Relaxed point defects in ScGeO3 (P-31m)

Each is one defect in a periodic cell, named by the atoms that it adds and removes. Nearby atoms may have rearranged, and its site needn't be the most stable one. Unless it was free, the lattice is the bulk crystal's, which may come from another functional.

Ge in place of one O atom (Ge17O47Sc16, charge +4), loosely relaxed in r2SCAN:
80
Lattice="-5.2346 -9.0666 0 -10.4692 0 0 0 0 -11.7993" pbc="T T T"
Sc -10.411 -5.998 -11.764
Sc -5.176 -3.072 -11.763
Sc -5.209 -6.058 -11.741
Sc -10.443 -3.012 -11.734
O -11.343 -7.634 -10.708
O -13.862 -6.062 -10.688
O -8.657 -5.977 -10.697
O -11.38 -4.535 -10.673
O -6.144 -4.537 -10.676
O -3.423 -3.095 -10.698
O -8.625 -3.012 -10.689
O -6.106 -1.438 -10.708
O -3.473 -0.001 -10.675
O -6.182 -7.593 -10.648
O -0.953 -1.481 -10.64
Ge -13.068 -4.561 -10.062
Ge -7.831 -4.512 -10.062
Ge -5.187 -0.002 -10.145
Ge -0.746 -0.002 -9.751
Ge -13.502 -9.02 -8.459
Ge -10.368 -9.064 -7.72
Ge -13.077 -4.54 -7.66
Ge -7.839 -4.528 -7.663
Ge -0.233 -0.001 -7.369
O -14.673 -7.764 -7.257
O -9.454 -1.306 -7.243
O -12.193 -9.056 -7.132
O -1.945 -0.001 -7.085
O -9.633 -7.611 -7.019
O -12.301 -6.033 -7
O -7.006 -6.004 -7.038
O -9.532 -4.532 -7.047
O -4.299 -4.535 -7.042
O -1.774 -3.061 -7.04
O -7.06 -3.037 -7.005
O -4.401 -1.451 -7.018
Sc -10.482 -6.038 -5.956
Sc -5.249 -3.023 -5.953
Sc -5.252 -5.968 -5.937
Sc -10.486 -3.092 -5.946
Sc -7.903 -7.513 -5.839
Sc -2.669 -1.552 -5.838
Sc -13.059 -7.49 -5.675
Sc -7.828 -1.572 -5.703
O -5.955 -7.699 -5.017
O -11.201 -1.382 -4.998
O -11.279 -7.624 -4.787
O -8.732 -5.99 -4.773
O -11.427 -4.518 -4.824
O -6.193 -4.546 -4.82
O -3.499 -3.074 -4.771
O -6.05 -1.434 -4.797
O -8.736 -9.065 -4.722
O -3.504 -5.978 -4.726
O -8.736 -3.083 -4.739
O -8.754 -0.002 -4.735
Ge -7.869 -4.552 -4.149
Ge -2.63 -4.507 -4.147
Ge -10.442 -0.005 -4.125
Ge -5.187 0 -4.137
Ge -7.826 -4.582 -1.769
Ge -13.056 -4.485 -1.767
Ge -5.233 -0.003 -1.766
Ge -0.005 -0.002 -1.691
O -6.949 -6.018 -1.162
O -12.157 -5.946 -1.212
O -12.179 -3.05 -1.158
O -6.923 -3.123 -1.212
O -6.945 -0.003 -1.21
O -1.7 -0.002 -1.167
O -9.665 -7.604 -1.123
O -4.246 -4.575 -1.089
O -9.484 -4.494 -1.088
O -4.429 -1.467 -1.123
O -14.838 -7.68 -0.992
O -9.604 -1.384 -0.978
Sc -12.966 -7.431 -0.223
Sc -7.731 -1.64 -0.219
Sc -7.88 -7.529 -0.117
Sc -2.646 -1.541 -0.116

Ge in place of one O atom (Ge17O47Sc16, charge +6), loosely relaxed in r2SCAN:
80
Lattice="-5.2346 -9.0666 0 -10.4692 0 0 0 0 -11.7993" pbc="T T T"
Sc -10.4 -5.957 -11.786
Sc -5.166 -3.109 -11.784
Sc -5.197 -6.107 -11.555
Sc -10.431 -2.958 -11.555
O -11.285 -7.636 -10.731
O -13.822 -6.094 -10.652
O -8.663 -5.959 -10.68
O -3.427 -3.108 -10.681
O -8.587 -2.972 -10.652
O -6.051 -1.43 -10.73
O -11.362 -4.538 -10.64
O -6.128 -4.527 -10.64
O -8.584 -9.065 -10.413
O -6.3 -7.617 -10.411
O -1.067 -1.45 -10.41
Ge -13.058 -4.569 -10.064
Ge -7.824 -4.498 -10.064
Ge -5.225 0.001 -10.077
Ge -1.639 0 -9.602
Ge -8.406 -0.003 -8.489
Ge -13.064 -4.563 -7.698
Ge -7.83 -4.504 -7.698
Ge -5.251 0 -7.705
O -1.631 0 -7.738
O -14.653 -7.774 -7.284
O -9.42 -1.296 -7.281
O -9.659 -7.615 -7.085
O -6.989 -5.993 -7.111
O -9.52 -4.57 -7.069
O -4.285 -4.498 -7.07
O -12.222 -3.073 -7.112
O -4.425 -1.452 -7.084
O -7.019 -0.002 -7.13
O -12.293 -6.034 -6.99
O -7.058 -3.032 -6.991
Ge -0.095 0 -6.726
Sc -7.955 -7.456 -6.01
Sc -5.217 -5.941 -6.05
Sc -10.451 -3.126 -6.05
Sc -2.72 -1.611 -6.01
Sc -10.503 -6.035 -5.935
Sc -5.268 -3.033 -5.935
Sc -13.04 -7.484 -5.7
Sc -7.806 -1.584 -5.698
O -5.932 -7.863 -5.312
O -0.698 -1.205 -5.31
O -6.187 -4.589 -4.853
O -11.422 -4.479 -4.853
O -3.438 0 -4.873
O -11.25 -7.647 -4.808
O -8.685 -6.032 -4.825
O -3.511 -5.961 -4.763
O -8.745 -3.107 -4.763
O -3.45 -3.036 -4.827
O -6.015 -1.422 -4.805
O -8.852 -0.001 -4.797
Ge -7.861 -4.572 -4.153
Ge -2.626 -4.496 -4.153
Ge -5.099 -0.001 -4.167
Ge -10.468 0 -4.026
Ge -5.194 0.001 -1.775
Ge -7.819 -4.568 -1.743
Ge -13.054 -4.497 -1.743
Ge -5.264 -9.065 -1.526
O -6.92 0 -1.254
O -12.138 -5.958 -1.221
O -6.903 -3.107 -1.221
O -9.622 -7.627 -1.078
O -6.916 -5.993 -1.112
O -12.149 -3.072 -1.114
O -4.388 -1.437 -1.076
O -1.73 0.001 -1.115
O -4.227 -4.627 -1.035
O -9.462 -4.438 -1.035
O -14.857 -7.673 -0.918
O -9.622 -1.389 -0.913
Sc -12.934 -7.441 -0.22
Sc -7.699 -1.625 -0.219
Sc -7.859 -7.454 -0.118
Sc -2.625 -1.612 -0.118

Ge in place of one O atom (Ge17O47Sc16, charge -2), loosely relaxed in r2SCAN:
80
Lattice="-5.2346 -9.0666 0 -10.4692 0 0 0 0 -11.7993" pbc="T T T"
Sc -5.214 -6.087 -11.769
Sc -10.449 -2.98 -11.768
Sc -13 -7.535 -11.708
Sc -7.766 -1.532 -11.71
O -6.152 -7.58 -10.692
O -11.113 -7.498 -10.746
O -8.664 -6.004 -10.72
O -3.431 -5.902 -10.728
O -11.356 -4.528 -10.688
O -6.122 -4.538 -10.688
O -8.663 -3.167 -10.732
O -3.428 -3.065 -10.722
O -5.878 -1.57 -10.743
O -0.92 -1.488 -10.688
O -3.57 0.001 -10.726
Ge -7.805 -4.578 -10.073
Ge -13.04 -4.489 -10.073
Ge -10.427 -0.001 -10.087
Ge -5.279 0 -10.102
Ge -8.215 0.001 -9.552
Ge -5.229 0.001 -7.661
Ge -0.104 0 -7.695
Ge -7.878 -4.548 -7.649
Ge -2.643 -4.517 -7.649
O -9.64 -7.597 -7.02
O -12.276 -5.983 -7.022
O -7.051 -6 -6.983
O -9.564 -4.525 -7.018
O -4.329 -4.541 -7.019
O -7.041 -3.083 -7.023
O -1.816 -3.066 -6.984
O -4.407 -1.469 -7.019
O -4.5 -7.628 -6.903
O -9.736 -1.438 -6.901
O -6.862 0 -6.915
O -1.754 -0.001 -6.846
Sc -13.141 -7.559 -5.929
Sc -5.271 -6.057 -5.861
Sc -10.502 -6.047 -5.897
Sc -10.506 -3.01 -5.86
Sc -5.267 -3.02 -5.898
Sc -7.907 -1.508 -5.929
Sc -7.888 -7.566 -5.83
Sc -2.654 -1.501 -5.83
O -11.361 -7.578 -4.755
O -3.485 -6.003 -4.764
O -11.431 -4.545 -4.771
O -6.196 -4.522 -4.771
O -8.719 -3.064 -4.764
O -6.127 -1.49 -4.754
O -6.12 -7.585 -4.653
O -8.746 -5.973 -4.744
O -3.511 -3.094 -4.746
O -0.887 -1.483 -4.65
O -8.788 0 -4.738
O -3.626 0 -4.745
Ge -7.877 -4.522 -4.14
Ge -2.643 -4.545 -4.139
Ge -5.323 0 -4.147
Ge -0.01 -0.001 -4.117
Ge -13.047 -4.54 -1.757
Ge -7.813 -4.525 -1.757
Ge -5.221 0.001 -1.768
Ge -15.643 -9.066 -1.712
O -9.576 -7.586 -1.25
O -12.182 -5.989 -1.179
O -6.975 -5.991 -1.152
O -4.279 -4.582 -1.198
O -9.514 -4.484 -1.198
O -12.208 -3.074 -1.154
O -6.946 -3.076 -1.182
O -4.343 -1.479 -1.249
O -1.647 0 -1.154
O -14.79 -7.635 -1.053
O -6.866 0 -1.077
O -9.558 -1.428 -1.047
Sc -10.417 -6.004 -0.118
Sc -5.182 -3.062 -0.117
Sc -7.847 -7.57 -0.023
Sc -2.613 -1.497 -0.023

Ge in place of one O atom (Ge17O47Sc16, charge -4), loosely relaxed in r2SCAN:
80
Lattice="-5.2346 -9.0666 0 -10.4692 0 0 0 0 -11.7993" pbc="T T T"
Sc -7.944 -7.6 -11.778
Sc -2.709 -1.476 -11.78
O -11.251 -7.363 -10.881
O -6.015 -1.715 -10.876
O -3.496 -5.897 -10.778
O -8.729 -3.18 -10.781
O -3.734 -0.005 -10.804
O -6.213 -7.581 -10.705
O -8.732 -5.989 -10.726
O -6.176 -4.57 -10.732
O -11.412 -4.505 -10.731
O -3.497 -3.088 -10.731
O -0.98 -1.499 -10.703
Ge -10.405 -0.007 -10.151
Ge -7.852 -4.569 -10.103
Ge -2.618 -4.507 -10.103
Ge -5.582 -0.006 -10.143
Ge -8.148 0 -9.61
Ge -10.244 -9.064 -7.663
Ge -5.321 -9.065 -7.711
Ge -7.842 -4.557 -7.661
Ge -2.607 -4.509 -7.661
O -12.224 -5.968 -7.043
O -6.998 -5.993 -6.988
O -4.29 -4.554 -7.027
O -9.524 -4.513 -7.026
O -12.232 -3.071 -6.992
O -6.989 -3.098 -7.047
O -4.45 -7.625 -6.926
O -9.538 -7.51 -6.87
O -4.307 -1.549 -6.865
O -9.686 -1.44 -6.926
O -6.726 0.001 -6.864
O -1.729 0.001 -6.821
Sc -13.068 -7.58 -5.986
Sc -7.835 -1.487 -5.989
Sc -5.217 -6.066 -5.875
Sc -10.456 -6.039 -5.865
Sc -10.451 -3.001 -5.875
Sc -5.22 -3.029 -5.868
Sc -7.844 -7.554 -5.77
Sc -2.609 -1.512 -5.772
O -13.898 -6.025 -4.783
O -11.385 -4.514 -4.75
O -8.661 -3.043 -4.785
O -8.731 0 -4.76
O -11.341 -7.558 -4.717
O -8.707 -5.951 -4.716
O -6.149 -4.551 -4.748
O -3.472 -3.117 -4.72
O -6.108 -1.511 -4.717
O -3.578 0.001 -4.674
O -6.043 -7.575 -4.643
O -11.278 -1.493 -4.642
Ge -13.071 -4.568 -4.15
Ge -5.304 -0.002 -4.156
Ge -7.835 -4.499 -4.148
Ge -10.411 -0.001 -4.133
Ge -7.863 -4.544 -1.795
Ge -2.629 -4.529 -1.796
Ge -5.247 -0.004 -1.788
Ge -0.025 -0.003 -1.739
O -9.615 -7.574 -1.297
O -12.219 -5.979 -1.27
O -4.334 -4.638 -1.278
O -9.568 -4.439 -1.278
O -6.985 -3.092 -1.271
O -4.382 -1.5 -1.297
O -7.055 -6.014 -1.171
O -1.82 -3.059 -1.176
O -6.918 -0.005 -1.16
O -1.72 -0.004 -1.168
O -14.872 -7.633 -1.114
O -9.638 -1.438 -1.108
Sc -10.46 -5.984 -0.187
Sc -5.226 -3.091 -0.189
Sc -13.05 -7.512 -0.013
Sc -5.295 -6.108 -0.009
Sc -10.529 -2.968 -0.012
Sc -7.816 -1.562 -0.009

Ge in place of one O atom (Ge17O47Sc16, charge +3, atomic moments summing to 0.7 μB), loosely relaxed in r2SCAN:
80
Lattice="-5.2346 -9.0666 0 -10.4692 0 0 0 0 -11.7993" pbc="T T T"
Sc -5.228 -6.059 -11.769
Sc -5.183 -3.06 -11.783
Sc -7.851 -7.558 -11.739
Sc -10.446 -3.009 -11.74
Sc -2.615 -1.508 -11.746
O -11.374 -7.622 -10.753
O -13.859 -6.056 -10.732
O -8.683 -5.959 -10.669
O -11.375 -4.553 -10.678
O -6.145 -4.536 -10.679
O -3.449 -3.098 -10.654
O -8.622 -3.01 -10.725
O -6.153 -1.45 -10.741
O -6.087 -7.594 -10.607
O -0.877 -1.493 -10.594
O -3.581 -0.001 -10.649
Ge -13.065 -4.567 -10.099
Ge -7.832 -4.49 -10.07
Ge -10.456 -0.017 -10.098
Ge -5.286 -0.01 -10.123
Ge -13.149 -7.644 -8.321
Ge -7.873 -4.543 -7.665
Ge -2.678 -4.541 -7.689
Ge -10.502 -0.091 -7.67
Ge -5.236 -0.02 -7.698
O -12.235 -8.909 -7.058
O -14.689 -7.705 -7.063
O -9.661 -7.633 -7.055
O -12.441 -6.196 -7.121
O -7.005 -6.005 -7.057
O -9.568 -4.586 -7.051
O -12.267 -3.132 -7.064
O -4.445 -1.48 -7.07
O -1.698 -0.028 -7.063
O -4.334 -4.573 -7.034
O -7.063 -3.065 -7.026
O -9.636 -1.497 -7.009
Sc -7.857 -7.575 -5.955
Sc -2.647 -1.544 -5.958
Sc -10.469 -6.092 -5.937
Sc -5.269 -6.043 -5.911
Sc -10.498 -3.085 -5.921
Sc -5.284 -3.033 -5.93
Sc -7.9 -1.565 -5.861
Sc -13.109 -7.585 -5.372
O -6.038 -7.673 -4.877
O -11.504 -4.624 -4.901
O -8.725 -6.036 -4.829
O -6.197 -4.562 -4.815
O -8.732 -3.12 -4.779
O -3.516 -3.055 -4.817
O -0.895 -1.534 -4.793
O -6.099 -1.413 -4.845
O -3.515 -0.025 -4.83
O -11.256 -7.624 -4.681
O -3.536 -5.963 -4.664
O -8.839 -0.093 -4.639
Ge -7.88 -4.588 -4.177
Ge -2.658 -4.467 -4.147
Ge -5.158 -0.054 -4.14
Ge -0.105 -0.08 -4.129
Ge -7.831 -4.618 -1.781
Ge -2.588 -4.437 -1.764
Ge -5.15 -0.021 -1.757
Ge -0.057 -0.006 -1.729
O -12.163 -5.926 -1.253
O -6.894 -0.005 -1.255
O -6.927 -3.145 -1.241
O -14.85 -7.675 -1.059
O -9.609 -7.61 -1.113
O -6.982 -6.043 -1.117
O -4.25 -4.561 -1.101
O -9.494 -4.501 -1.116
O -12.203 -3.024 -1.101
O -4.374 -1.487 -1.095
O -1.702 0.001 -1.059
O -9.619 -1.383 -1.018
Sc -12.977 -7.443 -0.3
Sc -7.747 -1.635 -0.271
Sc -10.4 -6.015 -0.018

Ge in place of one O atom (Ge17O47Sc16, charge +5, atomic moments summing to 0.8 μB), loosely relaxed in r2SCAN:
80
Lattice="-5.2346 -9.0666 0 -10.4692 0 0 0 0 -11.7993" pbc="T T T"
Sc -10.401 -5.966 -11.791
Sc -5.166 -3.099 -11.792
Sc -5.21 -6.093 -11.617
Sc -10.444 -2.972 -11.614
O -11.278 -7.635 -10.718
O -13.843 -6.067 -10.65
O -8.655 -5.976 -10.709
O -11.369 -4.542 -10.654
O -6.134 -4.523 -10.655
O -3.42 -3.092 -10.71
O -6.043 -1.432 -10.717
O -8.602 -9.065 -10.58
O -6.274 -7.623 -10.644
O -8.608 -3 -10.65
O -1.042 -1.445 -10.64
Ge -13.062 -4.547 -10.069
Ge -7.827 -4.52 -10.069
Ge -5.174 0 -10.109
Ge -1.559 0.001 -9.704
Ge -8.495 -0.001 -8.45
Ge -13.058 -4.545 -7.691
Ge -7.823 -4.522 -7.691
Ge -5.238 0 -7.725
O -14.701 -7.787 -7.216
O -9.467 -1.282 -7.215
O -7.029 -0.001 -7.164
O -1.781 -0.001 -7.239
O -9.663 -7.62 -7.067
O -6.988 -6.005 -7.084
O -9.517 -4.554 -7.067
O -4.283 -4.514 -7.067
O -12.222 -3.061 -7.086
O -4.43 -1.447 -7.065
O -12.282 -6.024 -7.003
O -7.047 -3.043 -7.004
Ge -0.138 -0.001 -6.574
Sc -7.93 -7.516 -5.988
Sc -5.218 -5.952 -6.022
Sc -10.453 -3.115 -6.023
Sc -2.696 -1.552 -5.988
Sc -10.478 -6.037 -5.939
Sc -5.244 -3.03 -5.938
Sc -13.036 -7.479 -5.718
Sc -7.801 -1.588 -5.717
O -5.873 -7.826 -5.131
O -11.108 -1.242 -5.13
O -11.26 -7.639 -4.812
O -8.683 -6.029 -4.819
O -3.497 -5.963 -4.769
O -6.175 -4.578 -4.847
O -11.409 -4.489 -4.848
O -8.731 -3.105 -4.77
O -3.447 -3.039 -4.82
O -6.026 -1.43 -4.809
O -8.782 0 -4.757
O -3.469 0 -4.817
Ge -7.855 -4.574 -4.166
Ge -2.619 -4.494 -4.166
Ge -5.137 -0.001 -4.157
Ge -10.377 -0.001 -3.933
Ge -10.477 -9.066 -1.78
Ge -13.056 -4.518 -1.768
Ge -7.823 -4.547 -1.768
Ge -5.238 -9.065 -1.517
O -12.152 -5.972 -1.213
O -6.912 -5.974 -1.169
O -12.146 -3.09 -1.169
O -6.918 -3.093 -1.214
O -6.95 0 -1.212
O -1.734 0 -1.223
O -9.662 -7.615 -1.123
O -4.234 -4.608 -1.069
O -9.469 -4.457 -1.068
O -4.428 -1.449 -1.121
O -14.825 -7.663 -0.934
O -9.591 -1.398 -0.928
Sc -7.863 -7.462 -0.206
Sc -12.94 -7.434 -0.172
Sc -7.705 -1.631 -0.171
Sc -2.629 -1.604 -0.205

Ge in place of one O atom (Ge17O47Sc16, charge -1, atomic moments summing to 0.6 μB), loosely relaxed in r2SCAN:
80
Lattice="-5.2346 -9.0666 0 -10.4692 0 0 0 0 -11.7993" pbc="T T T"
Sc -5.189 -6.079 -11.749
Sc -10.423 -2.987 -11.747
O -11.136 -7.552 -10.759
O -5.901 -1.517 -10.757
O -13.847 -5.994 -10.712
O -8.642 -5.968 -10.703
O -11.341 -4.537 -10.674
O -6.106 -4.529 -10.675
O -8.611 -3.072 -10.711
O -3.406 -3.098 -10.706
O -3.514 0 -10.688
O -6.133 -7.561 -10.648
O -0.899 -1.506 -10.646
Ge -13.029 -4.538 -10.061
Ge -7.793 -4.528 -10.06
Ge -5.212 -0.001 -10.083
Ge -0.04 0.001 -10.031
Ge -13.451 -9.061 -9.688
Ge -0.167 0 -7.655
Ge -7.897 -4.543 -7.639
Ge -2.663 -4.523 -7.64
Ge -5.242 0 -7.649
O -9.662 -7.596 -7.011
O -12.3 -5.994 -7.025
O -7.071 -5.999 -6.991
O -9.585 -4.527 -7.024
O -4.351 -4.541 -7.023
O -7.065 -3.072 -7.025
O -1.836 -3.067 -6.993
O -4.429 -1.471 -7.009
O -4.506 -7.63 -6.937
O -9.739 -1.436 -6.938
O -6.886 -0.001 -6.925
O -1.795 -0.001 -6.832
Sc -13.159 -7.563 -5.919
Sc -5.289 -6.058 -5.876
Sc -10.527 -6.046 -5.899
Sc -10.523 -3.009 -5.878
Sc -5.292 -3.021 -5.898
Sc -7.924 -1.504 -5.917
Sc -7.913 -7.553 -5.821
Sc -2.679 -1.514 -5.821
O -3.506 -6.004 -4.76
O -11.454 -4.539 -4.781
O -6.22 -4.528 -4.78
O -8.741 -3.064 -4.761
O -11.378 -7.583 -4.749
O -6.133 -7.585 -4.667
O -8.773 -5.97 -4.74
O -3.537 -3.098 -4.74
O -6.144 -1.484 -4.746
O -0.899 -1.483 -4.667
O -8.813 0 -4.737
O -3.631 0 -4.749
Ge -5.325 0 -4.156
Ge -7.899 -4.522 -4.146
Ge -2.663 -4.546 -4.146
Ge -0.035 -0.001 -4.129
Ge -7.79 -4.551 -1.762
Ge -13.023 -4.515 -1.763
Ge -5.154 0.001 -1.793
Ge -10.431 0 -1.738
O -9.554 -7.59 -1.206
O -12.139 -5.968 -1.195
O -6.904 -3.098 -1.195
O -4.319 -1.476 -1.206
O -6.843 -0.001 -1.187
O -14.801 -7.644 -1.064
O -6.944 -6.002 -1.138
O -4.233 -4.584 -1.138
O -9.468 -4.483 -1.136
O -12.176 -3.063 -1.139
O -9.567 -1.421 -1.06
O -1.638 0 -1.109
Sc -12.969 -7.543 -0.083
Sc -10.392 -6.008 -0.061
Sc -5.157 -3.059 -0.063
Sc -7.735 -1.523 -0.08
Sc -7.826 -7.555 -0.001
Sc -2.592 -1.511 -0.001

O in place of one Sc atom (Ge16O49Sc15, charge -1), loosely relaxed in r2SCAN:
80
Lattice="-5.2346 -9.0666 0 -10.4692 0 0 0 0 -11.7993" pbc="T T T"
Sc -10.483 -6.082 -11.793
Sc -5.238 -3.393 -11.784
Sc -7.745 -1.536 -11.795
O -5.1 -6.994 -11.741
Sc -13.199 -7.426 -11.593
O -5.949 -7.78 -10.851
O -8.725 -9.022 -10.715
O -11.307 -7.647 -10.677
O -8.674 -6.024 -10.731
O -8.72 -3.059 -10.666
O -3.426 -3.113 -10.688
O -6.011 -1.511 -10.678
O -0.877 -1.508 -10.67
O -11.302 -4.513 -10.637
O -8.741 -0.074 -10.625
O -6.211 -4.562 -10.538
O -13.675 -6.045 -10.304
Ge -7.885 -4.545 -10.069
Ge -5.178 -0.032 -10.108
Ge -12.979 -4.487 -9.988
Ge -10.379 -0.201 -9.997
Ge -10.445 -9.019 -7.685
Ge -7.88 -4.499 -7.672
Ge -5.269 -9.007 -7.607
Ge -2.599 -4.429 -7.624
O -12.141 -9.003 -7.063
O -6.946 -9.005 -7.007
O -9.624 -7.557 -7.022
O -4.411 -7.551 -7.045
O -7.024 -5.95 -7.018
O -12.244 -5.914 -7.01
O -9.556 -4.475 -7.004
O -4.29 -4.471 -7.003
O -7.019 -3.035 -7.046
O -1.775 -2.969 -6.973
O -9.64 -1.398 -7.033
O -4.386 -1.404 -7.003
Sc -7.836 -1.456 -5.953
Sc -13.074 -7.488 -5.94
Sc -7.874 -7.487 -5.869
Sc -10.476 -5.991 -5.896
Sc -5.241 -5.97 -5.906
Sc -10.474 -2.971 -5.889
Sc -5.24 -2.971 -5.902
Sc -2.644 -1.454 -5.843
O -14.005 -9.004 -4.804
O -11.328 -7.56 -4.78
O -6.069 -7.55 -4.766
O -3.462 -5.955 -4.789
O -8.704 -5.919 -4.785
O -11.396 -4.478 -4.784
O -6.185 -4.474 -4.799
O -8.696 -2.976 -4.811
O -3.464 -3.036 -4.754
O -6.093 -1.406 -4.798
O -0.842 -1.395 -4.768
O -8.807 -8.999 -4.74
Ge -5.211 -9.004 -4.194
Ge -7.872 -4.44 -4.165
Ge -10.503 -9.02 -4.12
Ge -2.61 -4.505 -4.132
Ge -7.927 -4.515 -1.796
Ge -10.571 -0.191 -1.813
Ge -13.07 -4.544 -1.735
Ge -5.302 -0.033 -1.702
O -7.195 -6.052 -1.433
O -4.262 -4.565 -1.227
O -9.613 -4.538 -1.162
O -1.751 -0.079 -1.208
O -12.219 -9.02 -1.093
O -4.492 -7.745 -1.096
O -9.649 -7.636 -1.145
O -12.275 -6.014 -1.065
O -12.218 -3.062 -1.15
O -7.033 -3.119 -1.11
O -9.604 -1.504 -1.144
O -4.468 -1.508 -1.123
Sc -7.79 -7.444 -0.224
Sc -10.464 -3.048 -0.016
Sc -2.728 -1.542 -0.026

O in place of one Sc atom (Ge16O49Sc15, charge -3), loosely relaxed in r2SCAN:
80
Lattice="-5.2346 -9.0666 0 -10.4692 0 0 0 0 -11.7993" pbc="T T T"
Sc -10.46 -6.14 -11.768
Sc -5.273 -3.501 -11.753
Sc -10.451 -3.035 -11.764
Sc -7.55 -7.4 -11.708
O -8.746 -9.026 -10.683
O -11.352 -7.645 -10.683
O -8.637 -3.1 -10.724
O -3.429 -3.105 -10.714
O -6.014 -1.5 -10.723
O -8.79 -0.051 -10.687
O -8.738 -6.024 -10.6
O -11.34 -4.542 -10.64
O -11.325 -1.546 -10.64
O -13.842 -6.01 -10.525
O -6.125 -7.73 -10.424
Ge -7.78 -4.564 -10.108
Ge -13.046 -4.539 -10.064
Ge -5.214 -0.023 -10.136
O -6.051 -4.237 -10.03
Ge -10.461 -0.093 -10.039
Ge -7.881 -4.547 -7.707
Ge -2.621 -4.524 -7.673
Ge -10.456 -0.024 -7.658
Ge -5.236 -0.01 -7.705
O -12.151 -9.065 -7.034
O -14.866 -7.621 -7.011
O -9.628 -7.621 -7.041
O -12.258 -5.995 -7.024
O -7.026 -5.988 -6.988
O -9.551 -4.547 -6.982
O -4.295 -4.54 -7.002
O -7.034 -3.097 -6.991
O -1.785 -3.062 -7.018
O -9.615 -1.478 -7.001
O -4.401 -1.465 -7.028
O -1.678 -0.013 -7.017
Sc -13.091 -7.559 -5.894
Sc -7.851 -7.567 -5.917
Sc -10.482 -6.061 -5.923
Sc -5.24 -6.052 -5.904
Sc -10.482 -3.029 -5.918
Sc -5.242 -3.03 -5.918
Sc -7.844 -1.51 -5.911
Sc -2.631 -1.514 -5.893
O -8.793 -9.065 -4.782
O -11.315 -7.62 -4.781
O -6.082 -7.621 -4.779
O -13.927 -5.996 -4.781
O -8.708 -6.009 -4.773
O -11.394 -4.547 -4.812
O -6.177 -4.535 -4.773
O -3.46 -3.084 -4.785
O -8.719 -3.044 -4.79
O -6.072 -1.462 -4.775
O -0.858 -1.475 -4.794
O -8.796 -0.007 -4.786
Ge -7.88 -4.518 -4.207
Ge -13.071 -4.54 -4.137
Ge -5.236 -0.004 -4.103
Ge -0.014 -0.022 -4.131
Ge -7.963 -4.389 -1.845
Ge -10.438 -9.061 -1.675
Ge -13.018 -4.503 -1.747
Ge -10.45 -0.062 -1.733
O -7.074 -5.933 -1.447
O -14.836 -7.686 -1.274
O -4.222 -4.476 -1.31
O -12.168 -3.033 -1.158
O -7.012 -3.04 -1.195
O -9.591 -1.532 -1.151
O -12.145 -9.005 -1.133
O -9.541 -7.615 -1.109
O -12.204 -5.976 -1.12
O -9.576 -4.554 -1.139
O -4.407 -1.498 -1.147
O -1.655 -0.004 -1.089
O -6.558 -5.407 -0.075
Sc -13.342 -7.412 -0.016
Sc -7.753 -1.471 -0.014
Sc -2.699 -1.503 -0.03

O in place of one Sc atom (Ge16O49Sc15, charge -5), loosely relaxed in r2SCAN:
80
Lattice="-5.2346 -9.0666 0 -10.4692 0 0 0 0 -11.7993" pbc="T T T"
Sc -10.47 -3.021 -11.798
Sc -7.729 -1.449 -11.789
O -14.264 -8.991 -10.893
O -8.499 -5.828 -10.898
O -3.418 -3.335 -10.908
O -11.202 -7.537 -10.556
O -11.226 -4.531 -10.59
O -8.787 -2.924 -10.583
O -0.939 -1.617 -10.589
O -3.55 -0.116 -10.574
O -6.187 -1.386 -10.545
Ge -10.465 -9.057 -10.082
O -13.632 -6.13 -10.059
O -6.349 -7.803 -10.044
Ge -12.918 -4.554 -10.02
Ge -7.921 -4.379 -10.018
O -6.199 -4.204 -10.05
Ge -0.108 -0.145 -10.013
Ge -10.466 -9.065 -7.695
Ge -7.894 -4.541 -7.656
Ge -2.603 -4.492 -7.659
Ge -10.446 -0.034 -7.658
O -12.15 -9.053 -7.008
O -9.615 -7.612 -7.008
O -4.401 -7.619 -7.011
O -12.251 -5.973 -7.007
O -7.02 -5.983 -7.005
O -9.574 -4.546 -6.988
O -4.288 -4.533 -7.006
O -7.024 -3.088 -7.004
O -1.768 -3.032 -6.995
O -9.599 -1.486 -6.992
O -4.406 -1.466 -7.009
O -1.667 -0.005 -6.999
Sc -13.095 -7.552 -5.903
Sc -7.846 -7.553 -5.894
Sc -10.47 -6.06 -5.903
Sc -5.236 -6.045 -5.896
Sc -10.47 -3.022 -5.91
Sc -5.236 -3.031 -5.898
Sc -7.84 -1.503 -5.905
Sc -2.634 -1.503 -5.902
O -8.792 -9.055 -4.79
O -11.324 -7.612 -4.792
O -6.07 -7.623 -4.789
O -13.919 -5.981 -4.792
O -8.692 -5.972 -4.795
O -11.364 -4.543 -4.823
O -6.188 -4.531 -4.793
O -3.444 -3.089 -4.801
O -8.707 -3.033 -4.817
O -6.07 -1.466 -4.788
O -0.874 -1.492 -4.818
O -8.806 -0.007 -4.803
Ge -13.041 -4.539 -4.148
Ge -7.875 -4.489 -4.141
Ge -5.242 0.001 -4.103
Ge -0.028 -0.042 -4.148
O -14.6 -7.808 -1.765
Ge -8.027 -4.544 -1.787
Ge -2.539 -4.378 -1.789
O -4.262 -4.208 -1.763
Ge -10.369 -0.152 -1.789
Ge -10.479 -9.057 -1.714
O -7.307 -6.119 -1.75
O -9.726 -7.544 -1.24
O -9.718 -4.529 -1.214
O -12.151 -2.92 -1.218
O -9.533 -1.62 -1.212
O -4.302 -1.393 -1.243
O -6.925 -0.097 -1.213
O -6.683 -8.993 -0.911
O -12.435 -5.832 -0.911
O -7.052 -3.326 -0.901
Sc -13.939 -7.078 -0.009
Sc -6.997 -7.073 -0.005
Sc -10.467 -6.176 -0.002
O -5.233 -6.071 -0.006
Sc -5.234 -4.059 -0.009
Sc -2.746 -1.451 -0.01
